Relaxed crystal structures

Na3Ca2Cl7 (Cmc21), relaxed in r2SCAN:
{"group": "Cmc2_1", "cell": {"a": 24.155, "b": 6.902, "c": 7.348}, "sites": [["Na", "4a", 0, 0.2671, 0], ["Na", "8b", 0.1973, 0.2458, 0.1637], ["Ca", "8b", 0.1055, 0.2516, 0.5748], ["Cl", "4a", 0, 0.1116, 0.6432], ["Cl", "8b", 0.0747, 0.4204, 0.2531], ["Cl", "8b", 0.1377, 0.0664, 0.8829], ["Cl", "8b", 0.2075, 0.3931, 0.5126]]}

K3Ca2Cl7 (Cmc21), relaxed in r2SCAN:
{"group": "Cmc2_1", "cell": {"a": 26.127, "b": 7.266, "c": 7.629}, "sites": [["K", "4a", 0, 0.2677, 0], ["K", "8b", 0.1886, 0.2497, 0.1426], ["Ca", "8b", 0.1003, 0.2511, 0.5715], ["Cl", "4a", 0, 0.1518, 0.5999], ["Cl", "8b", 0.0787, 0.4452, 0.2707], ["Cl", "8b", 0.1183, 0.0536, 0.8701], ["Cl", "8b", 0.2, 0.3376, 0.5423]]}

BaZn2Si2O7 (Cmcm), relaxed in r2SCAN:
{"group": "Cmcm", "cell": {"a": 12.96, "b": 7.838, "c": 6.625}, "sites": [["Ba", "4c", 0, 0.2335, 0.25], ["Zn", "8e", 0.2747, 0, 0], ["Si", "8g", 0.1187, 0.7962, 0.25], ["O", "4c", 0, 0.881, 0.25], ["O", "8g", 0.1929, 0.9663, 0.25], ["O", "16h", 0.1317, 0.3104, 0.5445]]}

Ag7Te2Br3 (Cmc21), relaxed in r2SCAN:
{"group": "Cmc2_1", "cell": {"a": 25.68, "b": 6.738, "c": 7.108}, "sites": [["Ag", "4a", 0, 0.2177, 0], ["Ag", "8b", 0.0809, 0.2969, 0.2989], ["Ag", "8b", 0.1325, 0.0333, 0.6277], ["Ag", "8b", 0.1864, 0.347, 0.155], ["Te", "8b", 0.1026, 0.293, 0.9114], ["Br", "4a", 0, 0.212, 0.5151], ["Br", "8b", 0.2146, 0.2708, 0.5131]]}

Pb2In3Br7 (Cmc21), relaxed in r2SCAN:
{"group": "Cmc2_1", "cell": {"a": 27.967, "b": 7.322, "c": 8.612}, "sites": [["Pb", "8b", 0.1021, 0.2535, 0], ["In", "4a", 0, 0.2793, 0.4086], ["In", "8b", 0.1916, 0.2302, 0.6002], ["Br", "4a", 0, 0.1103, 0.0457], ["Br", "8b", 0.0774, 0.4033, 0.6782], ["Br", "8b", 0.1238, 0.0964, 0.3171], ["Br", "8b", 0.2021, 0.3847, 0.9574]]}

Pb2In3Cl7 (Cmc21), relaxed in r2SCAN:
{"group": "Cmc2_1", "cell": {"a": 27.312, "b": 6.969, "c": 8.226}, "sites": [["Pb", "8b", 0.1003, 0.2506, 0], ["In", "4a", 0, 0.2808, 0.4227], ["In", "8b", 0.1925, 0.2319, 0.592], ["Cl", "4a", 0, 0.1003, 0.0505], ["Cl", "8b", 0.0803, 0.395, 0.6742], ["Cl", "8b", 0.123, 0.0964, 0.3174], ["Cl", "8b", 0.1969, 0.3832, 0.9553]]}
